Relaxed point defects in Ga3Te11Mo4 (P321)

Each is one defect in a periodic cell, named by the atoms that it adds and removes. Nearby atoms may have rearranged, and its site needn't be the most stable one. Unless it was free, the lattice is the bulk crystal's, which may come from another functional.

Mo in place of one Ga atom (Ga17Mo25Te66, charge +1, atomic moments summing to 1.7 μB), loosely relaxed in r2SCAN+rVV10:
108
Lattice="10.6064 6.1236 0 0 12.2472 0 0 0 23.3683" pbc="T T T"
Ga 2.303 4.095 1.202
Ga 5.763 6.143 1.221
Ga 2.29 8.163 1.209
Ga 5.93 10.15 1.214
Ga 9.454 12.246 1.213
Ga 5.936 14.356 1.204
Ga 9.273 16.426 1.236
Ga 9.355 8.054 1.266
Te 1.245 1.81 2.136
Te 1.137 10.4 2.154
Te 4.649 12.262 2.214
Te 8.283 10.171 2.445
Te 4.651 4.068 2.484
Te 1.155 6.118 2.528
Te 4.63 8.206 2.498
Te 8.266 14.3 2.467
Te 8.072 6.131 2.582
Te 0.013 4.082 6.305
Te 3.53 4.088 6.324
Te 7.078 4.086 6.304
Te 5.322 7.136 6.318
Te 1.788 7.158 6.323
Te 8.861 7.162 6.325
Te 0.003 10.21 6.299
Te 3.543 10.209 6.301
Te 7.069 10.207 6.317
Te 1.78 13.27 6.308
Te 5.313 13.276 6.301
Te 8.853 13.259 6.317
Mo 0.021 2.051 8.119
Mo 1.765 5.112 8.117
Mo 5.312 5.101 8.116
Mo 8.846 5.107 8.106
Mo 0.01 8.173 8.109
Mo 3.555 8.171 8.113
Mo 7.079 8.169 8.117
Mo 1.772 11.226 8.105
Mo 5.305 11.237 8.107
Mo 8.847 11.219 8.11
Mo 3.545 14.287 8.111
Mo 7.081 14.29 8.104
Te 0.006 4.088 9.923
Te 3.539 4.084 9.913
Te 5.315 7.143 9.92
Te 8.852 7.147 9.913
Te 1.779 7.156 9.915
Te 0.005 10.211 9.91
Te 3.543 10.212 9.911
Te 7.073 10.213 9.913
Te 1.782 13.264 9.914
Te 5.315 13.273 9.911
Te 8.848 13.267 9.907
Te 7.083 16.328 9.912
Te 1.781 5.091 13.447
Te 5.317 5.105 13.44
Te 0.009 8.161 13.439
Te 3.541 8.164 13.445
Te 7.087 8.165 13.45
Te 1.784 11.23 13.448
Te 5.319 11.22 13.449
Te 3.546 14.281 13.448
Te 7.077 14.283 13.446
Te 8.856 17.348 13.45
Te 0.009 2.036 13.451
Te 8.852 11.227 13.453
Mo 3.559 4.075 15.246
Mo 1.771 7.135 15.244
Mo 5.315 7.147 15.246
Mo 0.025 10.197 15.245
Mo 3.549 10.207 15.249
Mo 7.082 16.327 15.243
Mo 0.013 4.073 15.252
Mo 8.851 7.141 15.256
Mo 7.087 10.203 15.257
Mo 1.777 13.268 15.255
Mo 5.309 13.257 15.251
Mo 8.851 13.274 15.25
Te 1.79 5.087 17.037
Te 5.322 5.111 17.043
Te 3.533 8.16 17.035
Te 8.857 11.236 17.046
Te 7.071 14.286 17.042
Te 8.861 17.332 17.037
Te 0.007 2.037 17.063
Te 0.015 8.164 17.056
Te 7.08 8.163 17.058
Te 1.783 11.226 17.053
Te 5.316 11.219 17.057
Te 3.547 14.285 17.059
Te 1.152 6.134 20.836
Te 8.068 6.147 20.774
Te 4.643 4.065 20.876
Te 4.642 8.204 20.874
Te 8.284 10.171 20.93
Te 8.272 14.3 20.886
Te 4.657 12.252 21.147
Te 1.242 1.811 21.221
Te 1.143 10.399 21.201
Ga 5.764 6.144 22.145
Ga 9.353 8.054 22.11
Ga 9.278 16.434 22.106
Ga 2.302 4.098 22.158
Ga 2.291 8.165 22.159
Ga 5.937 10.145 22.164
Ga 9.453 12.255 22.154
Ga 5.937 14.352 22.15
Mo 0.614 12.232 23.361
Ga 3.118 12.242 23.361

Mo in place of one Ga atom (Ga17Mo25Te66, charge -1), relaxed in r2SCAN+rVV10:
108
Lattice="10.6064 6.1236 0 0 12.2472 0 0 0 23.3683" pbc="T T T"
Ga 2.342 4.067 1.198
Ga 5.885 6.105 1.178
Ga 2.341 8.165 1.172
Ga 9.426 8.172 1.209
Ga 5.91 10.209 1.204
Ga 9.424 12.248 1.202
Ga 5.886 14.255 1.195
Ga 9.455 16.317 1.183
Mo 2.336 12.239 1.571
Te 4.719 4.071 2.431
Te 1.184 6.117 2.439
Te 8.239 6.107 2.422
Te 4.709 8.155 2.414
Te 8.239 14.303 2.44
Te 1.166 10.146 2.545
Te 8.263 10.215 2.474
Te 4.752 12.217 2.538
Te 1.132 2.091 2.557
Te 3.518 4.086 6.325
Te 7.069 4.086 6.315
Te 5.307 7.135 6.323
Te 1.771 7.159 6.323
Te 8.843 7.159 6.322
Te 3.532 10.21 6.309
Te 7.054 10.211 6.325
Te 10.602 10.211 6.314
Te 1.772 13.261 6.328
Te 5.307 13.285 6.328
Te 8.842 13.259 6.323
Te 10.588 16.336 6.328
Mo 0.003 2.048 8.123
Mo 3.532 2.046 8.128
Mo 1.756 5.113 8.122
Mo 5.297 5.099 8.122
Mo 8.827 5.115 8.125
Mo 3.54 8.171 8.12
Mo 7.067 8.168 8.123
Mo 1.761 11.221 8.123
Mo 5.291 11.237 8.122
Mo 8.832 11.223 8.124
Mo 7.076 14.294 8.124
Mo 10.602 14.293 8.124
Te 3.526 4.088 9.924
Te 7.067 4.086 9.925
Te 5.302 7.143 9.922
Te 1.768 7.153 9.922
Te 8.838 7.153 9.924
Te 3.532 10.208 9.924
Te 7.061 10.21 9.922
Te 10.603 10.21 9.925
Te 1.766 13.266 9.925
Te 5.304 13.275 9.924
Te 8.839 13.266 9.925
Te 10.597 16.334 9.924
Te 1.775 5.097 13.443
Te 5.308 5.109 13.44
Te 0.002 8.164 13.439
Te 3.532 8.165 13.442
Te 7.074 8.164 13.44
Te 10.603 8.164 13.441
Te 1.773 11.232 13.443
Te 5.311 11.221 13.443
Te 8.844 11.232 13.442
Te 3.538 14.287 13.44
Te 7.068 14.288 13.441
Te 8.847 17.345 13.442
Mo 1.768 1.03 15.242
Mo 0.004 4.081 15.24
Mo 3.549 4.078 15.241
Mo 1.764 7.138 15.242
Mo 8.837 7.138 15.243
Mo 5.305 7.153 15.241
Mo 0.013 10.201 15.242
Mo 3.54 10.206 15.241
Mo 7.083 10.202 15.243
Mo 5.299 13.26 15.242
Mo 8.84 13.277 15.242
Mo 7.075 16.33 15.238
Te 1.78 5.089 17.037
Te 5.313 5.115 17.037
Te 3.523 8.164 17.039
Te 10.595 8.165 17.042
Te 1.777 11.239 17.039
Te 5.314 11.215 17.042
Te 8.849 11.24 17.039
Te 7.058 14.288 17.038
Te 8.849 17.337 17.038
Te 0.002 8.165 17.052
Te 7.074 8.164 17.051
Te 3.538 14.288 17.051
Te 1.206 1.996 20.913
Te 4.708 4.072 20.877
Te 1.17 6.121 20.874
Te 8.248 6.14 20.891
Te 4.731 8.17 20.889
Te 1.187 10.223 20.876
Te 8.247 10.198 20.878
Te 4.656 12.248 20.91
Te 8.253 14.283 20.872
Ga 2.344 4.065 22.133
Ga 5.888 6.117 22.125
Ga 2.341 8.181 22.108
Ga 9.453 8.18 22.143
Ga 5.894 10.238 22.138
Ga 9.425 12.248 22.136
Ga 5.883 14.266 22.129
Ga 9.451 16.325 22.118
Ga 2.343 12.236 22.399

Mo in place of one Ga atom (Ga17Mo25Te66, charge -3), loosely relaxed in r2SCAN+rVV10:
108
Lattice="10.6064 6.1236 0 0 12.2472 0 0 0 23.3683" pbc="T T T"
Mo 10.566 18.343 0.712
Ga 2.336 3.994 1.143
Ga 6.023 6.143 1.231
Ga 2.286 8.249 1.161
Ga 9.5 12.228 1.209
Ga 5.811 10.275 1.274
Ga 5.791 14.197 1.293
Ga 9.376 16.254 1.35
Ga 9.477 8.21 1.44
Te 1.403 1.873 2.375
Te 4.714 4.121 2.407
Te 1.236 6.094 2.432
Te 4.672 8.145 2.41
Te 8.232 14.249 2.45
Te 8.263 10.217 2.47
Te 1.255 10.293 2.457
Te 4.687 12.223 2.569
Te 8.217 6.103 2.75
Te 3.522 4.082 6.315
Te 7.07 4.081 6.302
Te 5.314 7.139 6.309
Te 1.77 7.158 6.312
Te 8.851 7.169 6.334
Te 3.536 10.21 6.292
Te 7.055 10.209 6.311
Te 10.605 10.206 6.296
Te 1.771 13.264 6.31
Te 5.308 13.285 6.31
Te 8.842 13.253 6.32
Te 10.595 16.335 6.299
Mo 0.012 2.057 8.123
Mo 1.753 5.107 8.112
Mo 5.301 5.102 8.111
Mo 8.838 5.108 8.111
Mo 3.546 8.174 8.107
Mo 7.065 8.175 8.123
Mo 1.764 11.22 8.107
Mo 5.294 11.242 8.108
Mo 8.836 11.21 8.116
Mo 3.537 14.285 8.118
Mo 7.071 14.289 8.118
Mo 10.604 14.304 8.111
Te 0 4.087 9.927
Te 3.529 4.085 9.91
Te 7.07 4.085 9.912
Te 5.302 7.142 9.914
Te 1.77 7.155 9.905
Te 8.844 7.15 9.917
Te 3.536 10.209 9.91
Te 7.059 10.214 9.918
Te 1.772 13.26 9.918
Te 5.305 13.271 9.923
Te 8.842 13.264 9.911
Te 10.602 16.337 9.916
Te 5.311 5.11 13.449
Te 0.005 8.156 13.44
Te 7.068 8.169 13.438
Te 10.598 8.169 13.436
Te 1.78 11.236 13.439
Te 5.309 11.224 13.443
Te 8.838 11.231 13.446
Te 3.542 14.291 13.437
Te 7.068 14.285 13.446
Te 8.845 17.341 13.441
Te 1.775 5.096 13.452
Te 3.532 8.169 13.452
Mo 1.769 1.041 15.233
Mo 3.55 4.073 15.247
Mo 8.828 7.14 15.235
Mo 5.308 7.156 15.248
Mo 0.024 10.193 15.232
Mo 3.546 10.214 15.248
Mo 7.075 10.203 15.249
Mo 10.603 10.203 15.245
Mo 5.3 13.258 15.247
Mo 8.839 13.275 15.248
Mo 7.073 16.323 15.246
Mo 1.763 7.14 15.25
Te 1.777 5.087 17.045
Te 5.314 5.115 17.05
Te 10.585 8.16 17.034
Te 1.777 11.256 17.026
Te 8.863 17.33 17.024
Te 0.001 8.165 17.06
Te 3.527 8.169 17.051
Te 7.073 8.166 17.06
Te 5.312 11.223 17.064
Te 8.841 11.235 17.057
Te 3.539 14.286 17.059
Te 7.062 14.285 17.056
Te 8.147 6.171 20.522
Te 1.235 10.091 20.538
Te 1.319 2.124 20.587
Te 1.182 6.139 20.886
Te 4.787 4.091 20.984
Te 4.753 8.182 20.964
Te 8.374 10.039 21.17
Te 4.528 12.252 21.155
Te 8.311 14.421 21.164
Ga 2.354 4.059 22.08
Ga 6.045 6.157 22.145
Ga 9.778 7.668 22.136
Ga 2.312 8.237 22.086
Ga 9.743 16.86 22.089
Ga 5.931 10.25 22.222
Ga 9.445 12.25 22.163
Ga 1.88 12.241 22.334
Ga 5.889 14.254 22.251

Mo in place of one Ga atom (Ga17Mo25Te66, charge -2, atomic moments summing to 0.9 μB), loosely relaxed in r2SCAN+rVV10:
108
Lattice="10.6064 6.1236 0 0 12.2472 0 0 0 23.3683" pbc="T T T"
Mo 10.593 18.347 0.716
Ga 2.348 4.003 1.134
Ga 6.002 6.147 1.232
Ga 2.294 8.23 1.152
Ga 9.502 12.229 1.214
Ga 5.807 10.273 1.279
Ga 5.791 14.195 1.307
Ga 9.359 16.255 1.358
Ga 9.477 8.222 1.46
Te 1.399 1.88 2.37
Te 4.713 4.12 2.418
Te 1.237 6.089 2.435
Te 4.667 8.149 2.421
Te 1.228 10.271 2.44
Te 8.257 10.224 2.48
Te 8.229 14.245 2.458
Te 4.688 12.218 2.576
Te 8.203 6.112 2.747
Te 0 4.084 6.297
Te 3.522 4.086 6.312
Te 7.07 4.083 6.3
Te 5.312 7.137 6.305
Te 1.772 7.159 6.307
Te 8.853 7.166 6.331
Te 3.534 10.21 6.291
Te 7.056 10.21 6.31
Te 1.772 13.266 6.31
Te 5.308 13.288 6.31
Te 8.845 13.259 6.315
Te 10.594 16.335 6.301
Mo 3.536 2.045 8.115
Mo 0.012 2.055 8.121
Mo 1.755 5.115 8.109
Mo 5.301 5.102 8.108
Mo 8.834 5.109 8.11
Mo 0.001 8.174 8.111
Mo 3.543 8.17 8.105
Mo 7.065 8.17 8.116
Mo 1.762 11.223 8.105
Mo 5.293 11.243 8.104
Mo 8.838 11.219 8.111
Mo 7.075 14.293 8.115
Te 0 4.091 9.919
Te 3.528 4.09 9.908
Te 7.07 4.087 9.911
Te 5.302 7.143 9.91
Te 1.772 7.155 9.907
Te 8.84 7.152 9.913
Te 3.534 10.21 9.905
Te 7.06 10.214 9.909
Te 1.772 13.264 9.913
Te 5.305 13.275 9.913
Te 8.842 13.266 9.909
Te 10.601 16.335 9.91
Te 5.31 5.109 13.449
Te 0.005 8.156 13.443
Te 7.067 8.168 13.443
Te 10.598 8.17 13.441
Te 1.78 11.235 13.443
Te 5.311 11.223 13.449
Te 8.841 11.232 13.449
Te 3.545 14.292 13.443
Te 7.07 14.285 13.447
Te 8.846 17.338 13.443
Te 1.775 5.098 13.454
Te 3.531 8.167 13.454
Mo 1.77 1.042 15.235
Mo 3.552 4.078 15.248
Mo 8.828 7.136 15.236
Mo 5.305 7.152 15.25
Mo 0.021 10.194 15.237
Mo 10.603 10.208 15.248
Mo 5.305 13.261 15.249
Mo 8.84 13.274 15.25
Mo 7.073 16.323 15.246
Mo 1.764 7.139 15.253
Mo 3.545 10.211 15.25
Mo 7.08 10.205 15.252
Te 1.778 5.089 17.047
Te 10.583 8.16 17.031
Te 1.776 11.256 17.027
Te 8.859 17.329 17.026
Te 5.313 5.113 17.051
Te 0 8.163 17.061
Te 3.526 8.167 17.054
Te 7.072 8.166 17.058
Te 5.313 11.222 17.062
Te 8.842 11.236 17.061
Te 3.542 14.288 17.058
Te 7.065 14.286 17.059
Te 1.247 10.088 20.534
Te 1.316 2.12 20.578
Te 8.16 6.165 20.566
Te 1.181 6.135 20.879
Te 4.788 4.084 20.978
Te 4.756 8.178 20.952
Te 8.371 10.046 21.167
Te 4.525 12.25 21.165
Te 8.309 14.415 21.163
Ga 2.355 4.059 22.072
Ga 6.025 6.153 22.148
Ga 9.789 7.7 22.132
Ga 2.319 8.226 22.079
Ga 9.754 16.827 22.082
Ga 5.926 10.239 22.227
Ga 9.453 12.249 22.168
Ga 1.886 12.239 22.296
Ga 5.886 14.259 22.266

Mo in place of one Te atom (Ga18Mo25Te65, charge +2), relaxed in r2SCAN+rVV10:
108
Lattice="10.6064 6.1236 0 0 12.2472 0 0 0 23.3683" pbc="T T T"
Ga 2.378 4.013 1.339
Ga 5.904 6.112 1.273
Ga 2.381 8.115 1.258
Ga 9.484 8.121 1.342
Ga 5.926 10.167 1.258
Ga 2.386 12.202 1.283
Ga 9.437 12.231 1.266
Ga 5.914 14.264 1.265
Ga 9.444 16.307 1.266
Te 4.757 4.058 2.543
Te 1.184 6.077 2.526
Te 8.254 6.08 2.545
Te 4.724 8.152 2.531
Te 1.207 10.153 2.513
Te 8.284 10.181 2.533
Te 4.75 12.201 2.518
Te 8.261 14.276 2.526
Te 1.236 1.949 2.68
Te 7.042 4.102 6.236
Te 3.431 4.049 6.285
Te 0.023 4.064 6.288
Te 5.296 7.146 6.292
Te 1.754 7.201 6.251
Te 8.91 7.174 6.296
Te 7.053 10.217 6.261
Te 3.497 10.318 6.274
Te 5.21 13.287 6.304
Te 8.828 13.278 6.288
Te 10.591 16.443 6.281
Mo 1.729 1.111 6.456
Mo 0.137 1.995 8.118
Mo 3.353 1.985 8.101
Mo 5.268 5.073 8.063
Mo 8.78 5.123 8.082
Mo 1.738 5.177 8.088
Mo 0.007 8.22 8.062
Mo 3.496 8.218 8.06
Mo 7.084 8.199 8.075
Mo 5.312 11.236 8.089
Mo 8.816 11.214 8.076
Mo 1.74 11.461 8.062
Mo 7.032 14.331 8.065
Te 5.281 7.154 9.837
Te 8.826 13.297 9.845
Te 0 4.131 9.896
Te 3.49 4.12 9.884
Te 7.02 4.086 9.889
Te 8.82 7.147 9.893
Te 1.755 7.223 9.887
Te 7.074 10.21 9.899
Te 3.519 10.257 9.869
Te 5.287 13.277 9.884
Te 10.573 16.38 9.866
Te 1.75 1.044 10.114
Te 3.539 2.045 13.4
Te 1.772 5.105 13.394
Te 5.303 5.11 13.393
Te 0 8.172 13.392
Te 3.535 8.172 13.392
Te 7.072 8.166 13.393
Te 10.6 8.17 13.4
Te 1.77 11.229 13.402
Te 5.307 11.226 13.394
Te 8.843 11.235 13.393
Te 7.067 14.289 13.394
Te 8.842 17.349 13.394
Mo 1.767 1.03 15.193
Mo 0.001 4.09 15.191
Mo 3.543 4.087 15.193
Mo 7.07 4.085 15.187
Mo 1.766 7.147 15.188
Mo 8.833 7.141 15.193
Mo 5.303 7.153 15.19
Mo 0.005 10.206 15.194
Mo 3.541 10.208 15.192
Mo 7.08 10.207 15.189
Mo 5.303 13.263 15.193
Mo 8.839 13.278 15.19
Te 3.537 2.045 16.998
Te 1.773 5.102 16.991
Te 5.309 5.115 16.992
Te 0.001 8.167 16.999
Te 3.527 8.167 16.991
Te 7.071 8.168 16.998
Te 10.596 8.17 16.992
Te 1.773 11.238 16.992
Te 5.313 11.22 16.991
Te 8.843 11.24 16.992
Te 7.063 14.292 16.99
Te 8.841 17.344 16.992
Te 4.733 8.148 20.945
Te 8.269 14.268 20.947
Te 1.198 2.018 20.962
Te 4.708 4.063 20.988
Te 1.202 6.078 20.988
Te 8.269 6.122 20.988
Te 1.193 10.183 20.966
Te 8.284 10.158 20.984
Te 4.725 12.232 20.964
Ga 5.901 6.116 22.214
Ga 2.377 8.138 22.201
Ga 5.914 10.185 22.2
Ga 2.37 12.232 22.217
Ga 9.438 12.231 22.208
Ga 5.913 14.27 22.206
Ga 9.441 16.308 22.208
Ga 2.362 4.03 22.264
Ga 9.475 8.137 22.265

Mo in place of one Te atom (Ga18Mo25Te65, charge +4), loosely relaxed in r2SCAN+rVV10:
108
Lattice="10.6064 6.1236 0 0 12.2472 0 0 0 23.3683" pbc="T T T"
Ga 5.766 14.057 0.669
Ga 2.274 4.141 1.382
Ga 5.853 6.183 1.398
Ga 9.404 8.186 1.427
Ga 9.437 12.279 1.381
Ga 9.412 16.347 1.405
Ga 2.375 8.26 1.461
Ga 5.712 11.014 1.622
Ga 3.06 12.528 1.593
Te 1.192 2.063 2.604
Te 4.646 3.847 2.589
Te 8.199 6.119 2.635
Te 1.171 6.203 2.649
Te 4.745 8.34 2.584
Te 8.211 10.271 2.581
Te 1.252 10.361 2.57
Te 8.004 14.164 2.654
Mo 5.301 13.422 2.959
Te 5.297 13.203 6.197
Te 3.496 4.048 6.322
Te 1.767 7.096 6.345
Te 5.299 7.073 6.328
Te 8.836 7.097 6.342
Te 3.509 10.126 6.304
Te 7.058 10.118 6.322
Te 10.594 10.146 6.316
Te 1.738 13.187 6.315
Te 8.865 13.178 6.313
Te 7.065 16.289 6.3
Te 10.583 16.264 6.322
Mo 0 1.993 8.133
Mo 1.733 5.049 8.138
Mo 5.285 5.033 8.123
Mo 3.542 8.101 8.135
Mo 7.053 8.093 8.141
Mo 1.748 11.152 8.121
Mo 5.283 11.181 8.083
Mo 8.818 11.151 8.125
Mo 3.532 14.219 8.074
Mo 7.059 14.217 8.064
Mo 10.596 14.235 8.135
Mo 8.826 17.291 8.128
Te 3.519 3.996 9.898
Te 1.762 7.091 9.929
Te 5.298 7.064 9.931
Te 8.84 7.082 9.924
Te 10.584 10.147 9.931
Te 3.539 10.155 9.9
Te 7.034 10.155 9.906
Te 1.784 13.205 9.897
Te 5.299 13.214 9.862
Te 8.811 13.209 9.896
Te 7.06 16.239 9.892
Te 10.592 16.272 9.922
Te 1.764 5.06 13.304
Te 5.301 5.057 13.303
Te 3.53 8.121 13.301
Te 7.07 8.12 13.301
Te 10.605 8.12 13.307
Te 1.763 11.184 13.305
Te 5.298 11.183 13.302
Te 8.836 11.185 13.303
Te 3.531 14.243 13.305
Te 7.066 14.241 13.304
Te 10.602 14.244 13.306
Te 8.837 17.307 13.303
Mo -0.001 4.039 15.089
Mo 3.536 4.036 15.089
Mo 1.768 7.099 15.09
Mo 5.302 7.104 15.085
Mo 8.837 7.099 15.09
Mo 0 10.163 15.09
Mo 3.533 10.16 15.087
Mo 7.073 10.161 15.086
Mo 1.769 13.224 15.093
Mo 5.299 13.222 15.09
Mo 8.836 13.224 15.092
Mo 7.073 16.283 15.086
Te 1.768 5.059 16.897
Te 5.305 5.065 16.888
Te 3.532 8.121 16.898
Te 7.067 8.123 16.899
Te 10.601 8.122 16.899
Te 1.767 11.184 16.899
Te 5.303 11.176 16.89
Te 8.836 11.185 16.898
Te 3.535 14.248 16.904
Te 7.062 14.244 16.895
Te 10.605 14.246 16.901
Te 8.837 17.305 16.897
Te 4.693 12.272 20.818
Te 8.429 14.344 20.823
Te 4.605 4.286 20.871
Te 1.198 6.205 21.052
Te 8.23 6.159 21.141
Te 1.19 2.045 21.161
Te 4.734 8.335 21.238
Te 1.252 10.333 21.249
Te 8.188 10.269 21.19
Ga 5.947 14.414 21.691
Ga 2.336 4.141 22.301
Ga 5.838 6.168 22.306
Ga 9.439 12.328 22.292
Ga 9.424 16.337 22.308
Ga 2.351 8.207 22.399
Ga 9.418 8.215 22.35
Ga 5.831 10.447 22.513
Ga 2.525 12.352 22.494

Mo in place of one Te atom (Ga18Mo25Te65, charge -2), relaxed in r2SCAN+rVV10:
108
Lattice="10.6064 6.1236 0 0 12.2472 0 0 0 23.3683" pbc="T T T"
Ga 2.368 8.116 1.239
Ga 5.917 10.171 1.236
Ga 5.906 14.264 1.245
Ga 9.44 16.312 1.244
Ga 2.371 4.026 1.296
Ga 5.911 6.1 1.275
Ga 9.471 8.124 1.297
Ga 2.37 12.209 1.254
Ga 9.444 12.215 1.266
Te 4.744 4.05 2.527
Te 1.19 6.082 2.526
Te 8.268 6.087 2.535
Te 4.716 8.155 2.501
Te 1.202 10.162 2.492
Te 8.267 10.17 2.517
Te 4.732 12.205 2.488
Te 8.257 14.275 2.499
Te 1.211 1.977 2.595
Te 5.366 7.148 6.25
Te 0.053 10.301 6.23
Te 10.599 10.308 6.231
Te 3.411 4.046 6.281
Te 7.049 4.093 6.251
Te 1.811 7.213 6.35
Te 8.987 7.219 6.266
Te 3.571 10.228 6.252
Te 5.195 13.262 6.261
Te 8.843 13.315 6.275
Te 7.077 10.243 6.358
Mo 1.161 0.707 6.97
Mo 3.422 1.992 8.038
Mo 5.272 5.123 8.04
Mo 8.862 5.118 8.029
Mo 7.031 14.293 8.046
Mo 1.681 5.135 8.104
Mo 7.106 8.142 8.095
Mo 3.667 8.208 8.093
Mo 5.248 11.244 8.107
Mo 8.884 11.322 8.106
Mo 10.583 14.382 8.085
Mo 10.549 8.508 8.21
Mo 1.892 10.994 8.215
Te 1.678 0.983 9.824
Te 3.497 4.066 9.834
Te 7.051 4.098 9.809
Te 1.798 7.226 9.84
Te 5.356 7.109 9.891
Te 8.859 7.152 9.903
Te 7.093 10.231 9.852
Te 5.237 13.315 9.86
Te 8.805 13.354 9.878
Te 10.549 16.343 9.941
Te 3.664 10.142 10.043
Te 10.588 10.427 10.075
Te 3.536 2.043 13.398
Te 1.783 5.106 13.404
Te 5.31 5.108 13.412
Te 0.006 8.166 13.405
Te 3.537 8.165 13.415
Te 7.076 8.17 13.4
Te 10.605 8.169 13.4
Te 1.776 11.235 13.398
Te 5.319 11.229 13.403
Te 8.839 11.239 13.416
Te 7.067 14.294 13.412
Te 8.845 17.352 13.406
Mo 1.774 1.032 15.206
Mo 0.016 4.089 15.206
Mo 3.541 4.081 15.215
Mo 7.082 4.089 15.214
Mo 1.764 7.138 15.217
Mo 8.835 7.144 15.212
Mo 5.318 7.157 15.215
Mo 0.012 10.208 15.21
Mo 3.549 10.218 15.207
Mo 7.077 10.202 15.217
Mo 5.298 13.262 15.214
Mo 8.844 13.286 15.216
Te 3.536 2.042 17.019
Te 1.779 5.095 17.011
Te 5.314 5.116 17.007
Te 0.007 8.173 17.021
Te 3.531 8.173 17.002
Te 7.08 8.167 17.026
Te 10.601 8.169 17.004
Te 1.778 11.244 17.005
Te 5.314 11.22 17.011
Te 8.852 11.24 17.005
Te 7.06 14.292 17.008
Te 8.855 17.347 17.01
Te 1.194 2.026 20.933
Te 4.718 4.066 20.945
Te 1.184 6.095 20.932
Te 8.263 6.121 20.938
Te 4.737 8.138 20.926
Te 1.197 10.184 20.916
Te 8.274 10.169 20.943
Te 4.72 12.23 20.924
Te 8.27 14.263 20.924
Ga 2.363 4.057 22.222
Ga 5.911 6.107 22.209
Ga 2.368 8.14 22.179
Ga 9.457 8.139 22.226
Ga 5.91 10.186 22.178
Ga 2.365 12.23 22.191
Ga 9.441 12.227 22.203
Ga 5.907 14.268 22.184
Ga 9.448 16.313 22.181

Mo in place of one Te atom (Ga18Mo25Te65, charge +1, atomic moments summing to 0.8 μB), loosely relaxed in r2SCAN+rVV10:
108
Lattice="10.6064 6.1236 0 0 12.2472 0 0 0 23.3683" pbc="T T T"
Ga 2.384 4.011 1.316
Ga 5.91 6.097 1.269
Ga 2.386 8.106 1.255
Ga 9.481 8.112 1.32
Ga 5.931 10.156 1.259
Ga 2.385 12.2 1.277
Ga 9.445 12.215 1.268
Ga 5.919 14.244 1.26
Ga 9.454 16.292 1.258
Te 4.762 4.04 2.527
Te 1.195 6.067 2.521
Te 8.264 6.066 2.529
Te 4.729 8.14 2.523
Te 1.213 10.146 2.507
Te 8.287 10.167 2.531
Te 4.749 12.189 2.514
Te 8.267 14.264 2.517
Te 1.228 1.962 2.632
Te 0.002 4.075 6.269
Te 3.445 4.063 6.272
Te 7.051 4.115 6.259
Te 1.752 7.185 6.274
Te 5.29 7.152 6.279
Te 8.885 7.191 6.28
Te 7.033 10.233 6.283
Te 3.496 10.299 6.257
Te 5.224 13.298 6.291
Te 8.824 13.284 6.275
Te 10.588 16.425 6.262
Mo 1.743 1.108 6.578
Mo 0.04 2.049 8.117
Mo 3.453 2.047 8.114
Mo 1.734 5.14 8.087
Mo 5.26 5.101 8.065
Mo 8.811 5.146 8.076
Mo 3.511 8.217 8.062
Mo 7.064 8.191 8.075
Mo 8.819 11.242 8.075
Mo 1.739 11.346 8.071
Mo 5.274 11.258 8.091
Mo 7.04 14.322 8.065
Mo 10.592 14.341 8.062
Te 3.5 4.137 9.909
Te 7.033 4.102 9.864
Te 1.749 7.209 9.864
Te 5.276 7.163 9.852
Te 8.806 7.155 9.913
Te 3.514 10.245 9.893
Te 7.057 10.224 9.876
Te 10.592 10.263 9.914
Te 5.3 13.287 9.908
Te 8.822 13.304 9.857
Te 10.568 16.368 9.887
Te 1.748 1.046 10.014
Te 3.536 2.053 13.402
Te 1.769 5.113 13.401
Te 5.303 5.118 13.4
Te 8.839 5.108 13.402
Te 3.53 8.176 13.4
Te 7.069 8.174 13.399
Te 10.597 8.177 13.402
Te 1.767 11.239 13.404
Te 5.305 11.233 13.4
Te 8.839 11.243 13.4
Te 7.066 14.298 13.4
Te 10.605 14.3 13.399
Mo 1.765 1.039 15.198
Mo 3.541 4.094 15.2
Mo 7.068 4.094 15.198
Mo 1.762 7.154 15.199
Mo 5.3 7.162 15.2
Mo 8.831 7.15 15.2
Mo 0.004 10.214 15.202
Mo 3.536 10.218 15.198
Mo 7.077 10.215 15.198
Mo 10.604 10.22 15.198
Mo 5.299 13.274 15.199
Mo 8.837 13.287 15.2
Te 3.533 2.054 17.004
Te 1.77 5.108 16.996
Te 5.306 5.125 16.999
Te 8.84 5.106 16.996
Te 3.523 8.178 16.997
Te 7.068 8.178 17.006
Te 10.594 8.178 16.996
Te 1.771 11.249 16.997
Te 5.308 11.229 16.995
Te 8.841 11.249 16.998
Te 7.059 14.301 16.997
Te 10.605 14.3 17.009
Te 4.742 8.13 20.944
Te 8.276 14.254 20.942
Te 1.205 2.004 20.951
Te 4.72 4.045 20.973
Te 1.203 6.071 20.978
Te 8.273 6.108 20.975
Te 1.203 10.167 20.955
Te 8.286 10.15 20.973
Te 4.73 12.215 20.957
Ga 2.372 4.023 22.246
Ga 5.908 6.096 22.211
Ga 2.384 8.124 22.201
Ga 9.477 8.125 22.25
Ga 5.92 10.17 22.202
Ga 2.375 12.219 22.213
Ga 9.443 12.218 22.211
Ga 5.918 14.253 22.203
Ga 9.451 16.296 22.201
